Relaxed structures from a DFT study of HCl adsorbed on Rh(111) precovered with 4.0 Cl per nm²

They can include metastable forms and reference structures, such as a clean host or a free molecule. Learned potentials proposed many of the starting structures, and made any amorphous part.

A slab (Cl5HRh64), relaxed in rev-vdW-DF2 with the first 32 atoms held:
70
Lattice="10.7803 0 0 -5.3901 9.336 0 0 0 22.5" pbc="T T F"
Rh 0 1.556 6
Rh 2.695 1.556 6
Rh 5.39 1.556 6
Rh 8.085 1.556 6
Rh -1.347 3.89 6
Rh 1.347 3.89 6
Rh 4.043 3.89 6
Rh 6.738 3.89 6
Rh -2.695 6.224 6
Rh 0 6.224 6
Rh 2.695 6.224 6
Rh 5.39 6.224 6
Rh -4.043 8.558 6
Rh -1.348 8.558 6
Rh 1.348 8.558 6
Rh 4.043 8.558 6
Rh 1.347 0.778 8.2
Rh 4.043 0.778 8.2
Rh 6.738 0.778 8.2
Rh 9.433 0.778 8.2
Rh 0 3.112 8.2
Rh 2.695 3.112 8.2
Rh 5.39 3.112 8.2
Rh 8.085 3.112 8.2
Rh -1.347 5.446 8.2
Rh 1.347 5.446 8.2
Rh 4.043 5.446 8.2
Rh 6.738 5.446 8.2
Rh -2.695 7.78 8.2
Rh 0 7.78 8.2
Rh 2.695 7.78 8.2
Rh 5.39 7.78 8.2
Rh 4.039 2.338 10.35
Rh 6.733 7.003 10.349
Rh -0.003 0.004 10.353
Rh 5.39 0.003 10.354
Rh 1.343 2.335 10.354
Rh 6.735 2.335 10.357
Rh 9.426 2.338 10.353
Rh 0.004 4.669 10.431
Rh 2.693 4.676 10.378
Rh 5.388 4.67 10.432
Rh 8.083 4.669 10.357
Rh -1.35 7.001 10.354
Rh 1.347 7.003 10.372
Rh 4.034 7 10.378
Rh -2.693 9.335 10.409
Rh 2.697 9.332 10.431
Rh 2.693 1.526 12.539
Rh -0.006 1.556 12.506
Rh 5.39 1.56 12.506
Rh -2.702 6.224 12.504
Rh -4.018 8.576 12.529
Rh -1.381 8.578 12.541
Rh 8.083 1.534 12.561
Rh -1.33 3.902 12.56
Rh 1.314 3.893 12.558
Rh 4.065 3.89 12.557
Rh 6.711 3.905 12.564
Rh -0.019 6.201 12.56
Rh 2.691 6.225 12.599
Rh 5.402 6.205 12.553
Rh 1.358 8.583 12.558
Rh 4.026 8.583 12.552
Cl 2.68 3.017 14.403
Cl 8.074 3.117 14.413
Cl -0.096 7.835 14.403
Cl 5.472 7.846 14.478
Cl 2.658 6.214 15.168
H 3.798 6.869 15.294

A slab (Cl5HRh64), relaxed in rev-vdW-DF2 with the first 32 atoms held:
70
Lattice="10.7803 0 0 -5.3901 9.336 0 0 0 22.5" pbc="T T F"
Rh 0 1.556 6
Rh 2.695 1.556 6
Rh 5.39 1.556 6
Rh 8.085 1.556 6
Rh -1.347 3.89 6
Rh 1.347 3.89 6
Rh 4.043 3.89 6
Rh 6.738 3.89 6
Rh -2.695 6.224 6
Rh 0 6.224 6
Rh 2.695 6.224 6
Rh 5.39 6.224 6
Rh -4.043 8.558 6
Rh -1.348 8.558 6
Rh 1.348 8.558 6
Rh 4.043 8.558 6
Rh 1.347 0.778 8.2
Rh 4.043 0.778 8.2
Rh 6.738 0.778 8.2
Rh 9.433 0.778 8.2
Rh 0 3.112 8.2
Rh 2.695 3.112 8.2
Rh 5.39 3.112 8.2
Rh 8.085 3.112 8.2
Rh -1.347 5.446 8.2
Rh 1.347 5.446 8.2
Rh 4.043 5.446 8.2
Rh 6.738 5.446 8.2
Rh -2.695 7.78 8.2
Rh 0 7.78 8.2
Rh 2.695 7.78 8.2
Rh 5.39 7.78 8.2
Rh -0.003 0.005 10.351
Rh 2.708 0.007 10.398
Rh 5.388 0.002 10.35
Rh 1.334 2.329 10.38
Rh 4.041 2.338 10.35
Rh 6.752 2.344 10.403
Rh 9.43 2.337 10.354
Rh -2.696 4.672 10.354
Rh 0.015 4.678 10.406
Rh 2.692 4.678 10.371
Rh 5.374 4.661 10.38
Rh -1.36 6.994 10.381
Rh 1.351 7.005 10.369
Rh 4.054 7.01 10.411
Rh 6.735 7.004 10.351
Rh 2.68 9.329 10.381
Rh 2.696 1.521 12.549
Rh 0.004 1.565 12.541
Rh 5.399 1.564 12.512
Rh -1.343 3.9 12.516
Rh 4.051 3.884 12.538
Rh -2.691 6.23 12.538
Rh 5.375 6.244 12.542
Rh 4.052 8.543 12.543
Rh -4.033 8.567 12.512
Rh -1.384 8.581 12.55
Rh 1.344 8.575 12.537
Rh 8.052 1.581 12.559
Rh 1.312 3.905 12.556
Rh 6.739 3.86 12.559
Rh -0.007 6.194 12.56
Rh 2.71 6.235 12.584
Cl 9.425 0.792 14.41
Cl 2.68 3.058 14.404
Cl 6.7 5.453 14.443
Cl -0.046 7.8 14.414
H 4.204 6.117 15.172
Cl 2.929 6.41 15.21

A slab (Cl5HRh64), relaxed in rev-vdW-DF2 with the first 32 atoms held:
70
Lattice="10.7803 0 0 -5.3901 9.336 0 0 0 22.5" pbc="T T F"
Rh 0 1.556 6
Rh 2.695 1.556 6
Rh 5.39 1.556 6
Rh 8.085 1.556 6
Rh -1.347 3.89 6
Rh 1.347 3.89 6
Rh 4.043 3.89 6
Rh 6.738 3.89 6
Rh -2.695 6.224 6
Rh 0 6.224 6
Rh 2.695 6.224 6
Rh 5.39 6.224 6
Rh -4.043 8.558 6
Rh -1.348 8.558 6
Rh 1.348 8.558 6
Rh 4.043 8.558 6
Rh 1.347 0.778 8.2
Rh 4.043 0.778 8.2
Rh 6.738 0.778 8.2
Rh 9.433 0.778 8.2
Rh 0 3.112 8.2
Rh 2.695 3.112 8.2
Rh 5.39 3.112 8.2
Rh 8.085 3.112 8.2
Rh -1.347 5.446 8.2
Rh 1.347 5.446 8.2
Rh 4.043 5.446 8.2
Rh 6.738 5.446 8.2
Rh -2.695 7.78 8.2
Rh 0 7.78 8.2
Rh 2.695 7.78 8.2
Rh 5.39 7.78 8.2
Rh 2.692 0.001 10.357
Rh 5.393 0.002 10.431
Rh 8.082 0.009 10.379
Rh 10.778 0.001 10.431
Rh 1.341 2.336 10.35
Rh 4.039 2.333 10.353
Rh 6.737 2.334 10.373
Rh 9.423 2.332 10.379
Rh -0.004 4.672 10.353
Rh 2.697 4.667 10.409
Rh 5.389 4.672 10.353
Rh 8.085 4.664 10.431
Rh -1.354 7.006 10.353
Rh 1.342 7.004 10.353
Rh 4.038 7.006 10.35
Rh 6.735 7.004 10.357
Rh 2.695 1.556 12.505
Rh 1.373 3.908 12.539
Rh 4.01 3.909 12.53
Rh -0.007 6.228 12.508
Rh 2.692 6.193 12.539
Rh 5.39 6.224 12.505
Rh 0.013 1.535 12.559
Rh 5.371 1.536 12.553
Rh 8.084 1.557 12.6
Rh -1.367 3.915 12.556
Rh 6.745 3.917 12.553
Rh -2.696 6.202 12.561
Rh -4.069 8.573 12.563
Rh -1.33 8.57 12.561
Rh 1.316 8.562 12.556
Rh 4.067 8.557 12.559
Cl 0.076 3.171 14.402
Cl 2.682 7.684 14.402
Cl -2.705 7.785 14.414
Cl 5.286 3.173 14.479
Cl 8.099 1.545 15.164
H 6.967 2.216 15.291

A slab (Cl5HRh64), relaxed in rev-vdW-DF2 with the first 32 atoms held:
70
Lattice="10.7803 0 0 -5.3901 9.336 0 0 0 22.5" pbc="T T F"
Rh 0 1.556 6
Rh 2.695 1.556 6
Rh 5.39 1.556 6
Rh 8.085 1.556 6
Rh -1.347 3.89 6
Rh 1.347 3.89 6
Rh 4.043 3.89 6
Rh 6.738 3.89 6
Rh -2.695 6.224 6
Rh 0 6.224 6
Rh 2.695 6.224 6
Rh 5.39 6.224 6
Rh -4.043 8.558 6
Rh -1.348 8.558 6
Rh 1.348 8.558 6
Rh 4.043 8.558 6
Rh 1.347 0.778 8.2
Rh 4.043 0.778 8.2
Rh 6.738 0.778 8.2
Rh 9.433 0.778 8.2
Rh 0 3.112 8.2
Rh 2.695 3.112 8.2
Rh 5.39 3.112 8.2
Rh 8.085 3.112 8.2
Rh -1.347 5.446 8.2
Rh 1.347 5.446 8.2
Rh 4.043 5.446 8.2
Rh 6.738 5.446 8.2
Rh -2.695 7.78 8.2
Rh 0 7.78 8.2
Rh 2.695 7.78 8.2
Rh 5.39 7.78 8.2
Rh 0 9.334 10.349
Rh 2.713 0.011 10.383
Rh 10.777 0.003 10.362
Rh -1.348 2.336 10.351
Rh 1.336 2.33 10.38
Rh 4.039 2.341 10.35
Rh 6.749 2.342 10.395
Rh -2.696 4.673 10.35
Rh 0.016 4.679 10.402
Rh 2.694 4.683 10.376
Rh 5.376 4.662 10.379
Rh -1.359 6.996 10.382
Rh 1.357 7.001 10.376
Rh 4.054 7.01 10.424
Rh 6.733 7.003 10.364
Rh 2.681 9.329 10.377
Rh 2.695 1.522 12.547
Rh -0.001 1.581 12.549
Rh 5.399 1.564 12.51
Rh 8.048 1.586 12.548
Rh -1.334 3.9 12.513
Rh 4.052 3.877 12.538
Rh 6.745 3.853 12.546
Rh -2.678 6.217 12.546
Rh -4.008 8.582 12.531
Rh -1.385 8.581 12.545
Rh 1.337 8.578 12.538
Rh 1.314 3.905 12.554
Rh -0.011 6.197 12.561
Rh 2.697 6.227 12.595
Rh 5.383 6.21 12.583
Rh 4.019 8.565 12.585
H 5.439 7.819 13.472
Cl 9.382 0.933 14.427
Cl 2.679 3.045 14.392
Cl 6.834 5.337 14.428
Cl -0.08 7.82 14.394
Cl 2.996 6.428 14.86

A slab (Cl5HRh64), relaxed in rev-vdW-DF2 with the first 32 atoms held:
70
Lattice="10.7803 0 0 -5.3901 9.336 0 0 0 22.5" pbc="T T F"
Rh 0 1.556 6
Rh 2.695 1.556 6
Rh 5.39 1.556 6
Rh 8.085 1.556 6
Rh -1.347 3.89 6
Rh 1.347 3.89 6
Rh 4.043 3.89 6
Rh 6.738 3.89 6
Rh -2.695 6.224 6
Rh 0 6.224 6
Rh 2.695 6.224 6
Rh 5.39 6.224 6
Rh -4.043 8.558 6
Rh -1.348 8.558 6
Rh 1.348 8.558 6
Rh 4.043 8.558 6
Rh 1.347 0.778 8.2
Rh 4.043 0.778 8.2
Rh 6.738 0.778 8.2
Rh 9.433 0.778 8.2
Rh 0 3.112 8.2
Rh 2.695 3.112 8.2
Rh 5.39 3.112 8.2
Rh 8.085 3.112 8.2
Rh -1.347 5.446 8.2
Rh 1.347 5.446 8.2
Rh 4.043 5.446 8.2
Rh 6.738 5.446 8.2
Rh -2.695 7.78 8.2
Rh 0 7.78 8.2
Rh 2.695 7.78 8.2
Rh 5.39 7.78 8.2
Rh 2.679 0.009 10.396
Rh 5.39 0.003 10.354
Rh 10.776 0.003 10.351
Rh 1.344 2.337 10.351
Rh 4.054 2.33 10.374
Rh 6.733 2.338 10.356
Rh 9.414 2.345 10.405
Rh 0.013 4.66 10.376
Rh 2.689 4.677 10.375
Rh 5.369 4.681 10.408
Rh 8.08 4.67 10.355
Rh -4.033 6.994 10.375
Rh -1.351 7.002 10.353
Rh 1.332 7.011 10.415
Rh 4.032 7.003 10.374
Rh 2.709 9.328 10.376
Rh 2.689 1.52 12.546
Rh -0.019 1.564 12.513
Rh 5.379 1.566 12.541
Rh 1.328 3.883 12.54
Rh 6.72 3.9 12.519
Rh -2.712 6.232 12.541
Rh 0.002 6.246 12.545
Rh 1.33 8.543 12.544
Rh -4.015 8.584 12.538
Rh -1.366 8.57 12.512
Rh 4.041 8.575 12.535
Rh 8.108 1.581 12.557
Rh -1.359 3.857 12.557
Rh 4.067 3.904 12.557
Rh 2.667 6.237 12.589
Rh 5.39 6.196 12.556
Cl 6.726 0.793 14.411
Cl 2.683 3.049 14.401
Cl -1.363 5.455 14.411
Cl 5.429 7.805 14.469
Cl 2.445 6.367 15.146
H 3.6 6.983 15.31
